Relaxed structures from a DFT study of Se on Hf's site in free-standing monolayer 1T-HfSe2

They can include metastable forms and reference structures, such as a clean host or a free molecule. Learned potentials proposed many of the starting structures, and made any amorphous part.

A slab (Hf35Se73), relaxed in rev-vdW-DF2:
108
Lattice="22.4991 0 0 -11.2495 19.4848 0 0 0 19" pbc="T T F"
Se 5.633 1.089 7.912
Se 9.375 1.08 7.92
Se 13.124 1.081 7.92
Se 16.867 1.089 7.914
Se -0.001 4.349 7.928
Se 3.759 4.334 7.913
Se 7.504 4.332 7.92
Se 11.25 4.33 7.916
Se 14.996 4.332 7.921
Se 18.741 4.333 7.914
Se -1.877 7.58 7.925
Se 1.877 7.58 7.925
Se 5.624 7.579 7.92
Se 9.375 7.577 7.916
Se 13.124 7.577 7.916
Se 16.876 7.579 7.92
Se -3.748 10.825 7.923
Se 0 10.826 7.923
Se 3.748 10.826 7.923
Se 7.498 10.825 7.92
Se 11.25 10.819 7.92
Se 15.001 10.825 7.92
Se -5.623 14.068 7.925
Se -1.874 14.072 7.923
Se 1.873 14.072 7.923
Se 5.623 14.069 7.925
Se 9.375 14.062 7.912
Se 13.123 14.061 7.912
Se -7.483 17.31 7.925
Se -3.746 17.32 7.925
Se 0 17.318 7.923
Se 3.746 17.32 7.925
Se 7.483 17.311 7.927
Se 1.874 1.083 7.971
Se 20.623 1.083 7.973
Se 11.248 17.32 7.97
Se 0 -0.001 9.497
Hf 3.783 -0.001 9.502
Hf 7.505 0 9.497
Hf 11.249 0 9.496
Hf 14.994 0 9.497
Hf 18.715 -0.002 9.507
Hf 5.627 3.249 9.502
Hf 13.123 3.25 9.493
Hf 16.871 3.249 9.504
Hf -1.89 3.277 9.507
Hf 1.89 3.279 9.505
Hf 9.375 3.25 9.492
Hf -3.752 6.499 9.498
Hf 0 6.5 9.496
Hf 3.753 6.499 9.497
Hf 7.502 6.494 9.493
Hf 11.25 6.495 9.49
Hf 14.997 6.495 9.493
Hf -5.625 9.742 9.496
Hf -1.874 9.745 9.499
Hf 1.873 9.745 9.499
Hf 5.625 9.742 9.496
Hf 9.376 9.739 9.492
Hf 13.123 9.74 9.492
Hf -7.497 12.985 9.497
Hf -3.747 12.99 9.498
Hf 0 12.989 9.499
Hf 3.747 12.99 9.499
Hf 7.497 12.985 9.497
Hf 11.249 12.986 9.502
Hf -9.357 16.207 9.501
Hf -5.621 16.235 9.494
Hf -1.874 16.235 9.498
Hf 1.873 16.235 9.499
Hf 5.62 16.234 9.496
Hf 9.355 16.208 9.503
Se 0.001 2.169 11.037
Se -9.371 18.4 11.033
Se 9.372 18.399 11.036
Se 3.768 2.175 11.076
Se 7.505 2.164 11.069
Se 11.249 2.166 11.068
Se 14.993 2.164 11.07
Se 18.731 2.175 11.078
Se -1.875 5.428 11.088
Se 1.875 5.428 11.088
Se 5.627 5.418 11.069
Se 9.376 5.413 11.068
Se 13.123 5.413 11.068
Se 16.871 5.418 11.07
Se -3.752 8.661 11.072
Se 0 8.668 11.074
Se 3.752 8.661 11.072
Se 7.501 8.659 11.068
Se 11.25 8.658 11.068
Se 14.998 8.659 11.068
Se -5.625 11.905 11.072
Se -1.874 11.908 11.074
Se 1.873 11.908 11.074
Se 5.624 11.905 11.072
Se 9.371 11.902 11.069
Se 13.128 11.902 11.069
Se -7.487 15.148 11.086
Se 7.487 15.147 11.087
Se 11.25 15.134 11.075
Se -3.744 15.151 11.073
Se 0 15.153 11.074
Se 3.743 15.151 11.074
Se -5.613 18.394 11.086
Se -1.873 18.403 11.072
Se 1.872 18.403 11.072
Se 5.61 18.394 11.088

A slab (Hf35Se73, charge -1, net moment 1 μB), relaxed in rev-vdW-DF2:
108
Lattice="22.4991 0 0 -11.2495 19.4848 0 0 0 19" pbc="T T F"
Se 5.636 1.093 7.913
Se 9.377 1.086 7.924
Se 13.122 1.086 7.924
Se 16.863 1.093 7.913
Se 3.762 4.339 7.912
Se 7.506 4.337 7.928
Se 11.25 4.334 7.921
Se 14.993 4.337 7.928
Se 18.737 4.339 7.912
Se 0 4.353 7.927
Se -1.877 7.583 7.925
Se 1.877 7.583 7.925
Se 5.626 7.582 7.922
Se 9.375 7.58 7.922
Se 13.124 7.58 7.922
Se 16.873 7.582 7.922
Se -3.749 10.828 7.925
Se 0 10.829 7.917
Se 3.749 10.828 7.925
Se 7.499 10.826 7.919
Se 11.25 10.82 7.925
Se 15 10.826 7.919
Se -5.623 14.072 7.924
Se -1.874 14.075 7.919
Se 1.874 14.075 7.919
Se 5.623 14.072 7.924
Se 9.375 14.062 7.91
Se 13.124 14.062 7.91
Se -7.483 17.313 7.925
Se -3.745 17.324 7.924
Se 0 17.323 7.926
Se 3.745 17.324 7.924
Se 7.483 17.313 7.925
Se 1.875 1.086 7.97
Se 20.624 1.086 7.97
Se 11.25 17.321 7.968
Se 0 0.001 9.504
Hf 3.789 0.003 9.499
Hf 7.51 0.003 9.501
Hf 11.25 0.003 9.502
Hf 14.989 0.003 9.502
Hf 18.71 0.004 9.499
Hf -1.895 3.284 9.501
Hf 1.894 3.284 9.501
Hf 5.632 3.256 9.505
Hf 9.378 3.255 9.503
Hf 13.121 3.255 9.503
Hf 16.867 3.256 9.505
Hf -3.755 6.508 9.501
Hf 0 6.506 9.498
Hf 3.755 6.507 9.501
Hf 7.505 6.5 9.502
Hf 11.249 6.498 9.501
Hf 14.994 6.5 9.502
Hf -5.625 9.745 9.499
Hf -1.873 9.75 9.498
Hf 1.873 9.75 9.499
Hf 5.625 9.745 9.499
Hf 9.377 9.741 9.5
Hf 13.122 9.741 9.5
Hf -7.494 12.982 9.498
Hf -3.745 12.991 9.497
Hf 0 12.992 9.5
Hf 3.745 12.991 9.498
Hf 7.494 12.982 9.499
Hf 11.25 12.984 9.503
Hf -9.355 16.205 9.499
Hf -5.618 16.236 9.495
Hf -1.871 16.235 9.498
Hf 1.871 16.235 9.499
Hf 5.618 16.236 9.496
Hf 9.355 16.205 9.498
Se 0 2.17 11.033
Se -9.373 18.403 11.031
Se 9.374 18.403 11.031
Se 3.767 2.176 11.074
Se 7.504 2.167 11.078
Se 11.249 2.168 11.076
Se 14.995 2.167 11.079
Se 18.732 2.177 11.074
Se -1.875 5.428 11.09
Se 1.875 5.428 11.09
Se 5.627 5.419 11.076
Se 9.375 5.417 11.082
Se 13.124 5.417 11.082
Se 16.872 5.42 11.076
Se -3.751 8.665 11.08
Se 0 8.67 11.074
Se 3.751 8.665 11.08
Se 7.501 8.662 11.074
Se 11.25 8.662 11.082
Se 14.998 8.663 11.074
Se -5.624 11.909 11.078
Se -1.875 11.911 11.078
Se 1.874 11.911 11.078
Se 5.624 11.909 11.078
Se 9.372 11.906 11.074
Se 13.127 11.906 11.074
Se 11.25 15.137 11.072
Se -7.488 15.151 11.088
Se -3.744 15.153 11.073
Se 0 15.156 11.08
Se 3.744 15.154 11.073
Se 7.489 15.151 11.089
Se -5.615 18.398 11.089
Se -1.873 18.404 11.079
Se 1.873 18.404 11.079
Se 5.615 18.398 11.089

A slab (Hf35Se73, charge -2), relaxed in r2SCAN+rVV10:
108
Lattice="22.5286 0 0 -11.2643 19.5103 0 0 0 19" pbc="T T F"
Se 2.096 1.231 7.521
Se 11.253 17.158 7.547
Se 13.155 14.022 7.61
Se -5.619 14.065 7.635
Se -3.735 17.336 7.629
Se -7.47 17.35 7.605
Se 5.619 1.106 7.671
Se 9.404 1.097 7.654
Se 13.177 1.094 7.684
Se 7.464 4.33 7.718
Se 11.261 4.331 7.696
Se 15.051 4.33 7.742
Se 9.36 7.568 7.706
Se 13.14 7.566 7.698
Se 16.899 7.581 7.732
Se -3.74 10.821 7.697
Se 0.011 10.82 7.737
Se 3.744 10.826 7.74
Se 7.482 10.821 7.718
Se 11.247 10.803 7.667
Se 15.023 10.814 7.674
Se -1.858 14.074 7.665
Se 1.898 14.084 7.698
Se 5.633 14.096 7.71
Se 9.354 14.053 7.66
Se 0.029 17.344 7.655
Se 3.785 17.352 7.699
Se 7.498 17.41 7.724
Se 16.986 1.111 7.775
Se 20.601 1.325 7.82
Se 3.635 4.302 7.846
Se -1.858 7.574 7.792
Se 1.844 7.566 7.801
Se 5.587 7.569 7.758
Se -0.064 4.314 7.947
Se 18.832 4.332 7.886
Se 0.205 0.647 8.857
Hf 13.088 16.307 9.099
Hf 7.499 0.002 9.176
Hf 11.279 0.002 9.214
Hf 15.072 0.015 9.245
Hf 9.366 3.246 9.238
Hf 11.252 6.5 9.249
Hf 9.372 9.76 9.244
Hf 13.136 9.763 9.225
Hf -3.756 13.002 9.225
Hf 0.01 13.012 9.248
Hf 11.258 13.031 9.177
Hf 14.994 13.031 9.209
Hf -5.643 16.227 9.177
Hf -1.869 16.265 9.193
Hf 1.906 16.27 9.236
Hf 9.47 16.344 9.189
Hf 5.559 3.229 9.278
Hf 13.158 3.251 9.254
Hf 16.943 3.256 9.346
Hf 3.713 6.442 9.35
Hf 7.478 6.489 9.271
Hf 15.02 6.504 9.276
Hf 18.771 6.502 9.329
Hf 5.626 9.745 9.298
Hf -1.884 9.754 9.3
Hf 1.886 9.75 9.326
Hf 16.887 9.763 9.257
Hf 3.776 13.009 9.28
Hf 7.538 13.041 9.264
Hf 5.686 16.262 9.276
Hf -7.508 19.419 9.292
Hf 0.01 6.507 9.425
Hf 7.601 19.469 9.444
Hf 1.674 3.056 9.516
Hf -1.8 3.272 9.719
Se -7.511 15.179 10.725
Se 11.302 15.163 10.744
Se -9.358 18.4 10.678
Se -1.871 18.425 10.746
Se 7.507 2.131 10.786
Se 11.252 2.155 10.785
Se 14.986 2.155 10.839
Se 9.382 5.401 10.809
Se 13.123 5.416 10.816
Se 7.519 8.66 10.832
Se 11.262 8.669 10.796
Se 14.999 8.689 10.811
Se -5.638 11.947 10.778
Se 5.64 11.927 10.828
Se 9.413 11.922 10.792
Se 13.134 11.928 10.765
Se -1.883 11.964 10.81
Se 1.874 11.956 10.836
Se -3.747 15.186 10.75
Se -0.001 15.197 10.777
Se 3.755 15.188 10.813
Se 7.542 15.175 10.802
Se -5.571 18.382 10.76
Se 1.877 18.435 10.781
Se 9.461 18.416 10.765
Se 3.752 2.077 10.869
Se 1.881 5.439 10.94
Se 5.641 5.385 10.863
Se 16.857 5.45 10.884
Se -3.786 8.735 10.851
Se -0.008 8.74 10.905
Se 3.76 8.682 10.873
Se 5.598 18.405 10.859
Se 18.694 2.144 11.006
Se -1.945 5.605 11.007
Se -0.07 2.692 11.479

A slab (Hf35Se73, charge -2), relaxed in rev-vdW-DF2:
108
Lattice="22.4991 0 0 -11.2495 19.4848 0 0 0 19" pbc="T T F"
Se 11.251 17.161 7.504
Se 9.37 1.091 7.627
Se 13.135 1.091 7.628
Se 2.054 1.281 7.594
Se 20.463 1.286 7.612
Se 11.252 4.321 7.648
Se 9.365 7.557 7.644
Se 13.137 7.556 7.644
Se 7.483 10.809 7.643
Se 11.251 10.793 7.607
Se 15.019 10.808 7.641
Se 9.351 14.028 7.579
Se 13.152 14.026 7.577
Se -5.614 14.064 7.627
Se -1.872 14.061 7.642
Se 1.878 14.062 7.643
Se 5.619 14.066 7.63
Se -3.749 17.318 7.625
Se 0.004 17.321 7.62
Se 3.755 17.319 7.627
Se -7.465 17.356 7.616
Se 7.471 17.361 7.62
Se 5.585 1.104 7.667
Se 16.924 1.103 7.672
Se 7.465 4.321 7.676
Se 15.038 4.32 7.676
Se -1.849 7.562 7.73
Se 1.852 7.561 7.73
Se 5.602 7.566 7.686
Se 16.899 7.566 7.684
Se -3.734 10.814 7.668
Se 0.002 10.806 7.687
Se 3.738 10.814 7.669
Se 3.66 4.301 7.799
Se 18.84 4.303 7.801
Se -0.002 4.303 7.871
Se 0.016 0.651 8.813
Hf 11.251 13.018 9.133
Hf 9.441 16.307 9.112
Hf 13.065 16.306 9.109
Hf 7.472 0.013 9.186
Hf 11.252 0 9.197
Hf 15.033 0.013 9.188
Hf 9.358 3.245 9.217
Hf 13.145 3.245 9.217
Hf 7.484 6.486 9.23
Hf 11.251 6.494 9.212
Hf 15.017 6.487 9.23
Hf -5.623 9.737 9.239
Hf 5.627 9.736 9.241
Hf 9.371 9.752 9.192
Hf 13.132 9.752 9.191
Hf -3.759 12.982 9.229
Hf 0.002 12.995 9.223
Hf 3.763 12.983 9.23
Hf 7.529 13.022 9.205
Hf 14.974 13.022 9.203
Hf -5.65 16.22 9.2
Hf -1.882 16.245 9.196
Hf 1.889 16.245 9.199
Hf 5.657 16.222 9.203
Hf 5.562 3.242 9.273
Hf 16.94 3.243 9.276
Hf -3.725 6.455 9.288
Hf 3.726 6.452 9.288
Hf -1.878 9.734 9.277
Hf 1.883 9.733 9.278
Hf -7.527 19.42 9.334
Hf 7.537 19.423 9.342
Hf 0.001 6.487 9.366
Hf -1.71 3.138 9.581
Hf 1.706 3.125 9.57
Se 11.253 15.146 10.724
Se -9.421 18.409 10.681
Se 9.429 18.41 10.686
Se 7.513 2.143 10.8
Se 14.989 2.144 10.801
Se 11.251 2.159 10.777
Se 5.646 5.41 10.848
Se 9.381 5.407 10.794
Se 13.122 5.407 10.794
Se 16.856 5.412 10.849
Se -3.767 8.687 10.837
Se 3.769 8.684 10.838
Se 7.518 8.662 10.799
Se 11.252 8.661 10.772
Se 14.985 8.663 10.797
Se -5.634 11.918 10.787
Se -1.875 11.937 10.813
Se 1.88 11.936 10.813
Se 5.638 11.917 10.789
Se 9.399 11.911 10.756
Se 13.105 11.911 10.755
Se -7.522 15.16 10.752
Se -3.747 15.166 10.777
Se 0.002 15.171 10.776
Se 3.752 15.166 10.779
Se 7.527 15.16 10.755
Se -5.575 18.37 10.802
Se -1.869 18.406 10.762
Se 1.875 18.407 10.763
Se 5.581 18.371 10.806
Se 3.784 2.109 10.913
Se 18.714 2.112 10.92
Se -1.903 5.504 10.938
Se 1.904 5.493 10.934
Se 0.002 8.717 10.88
Se -0.002 2.712 11.496
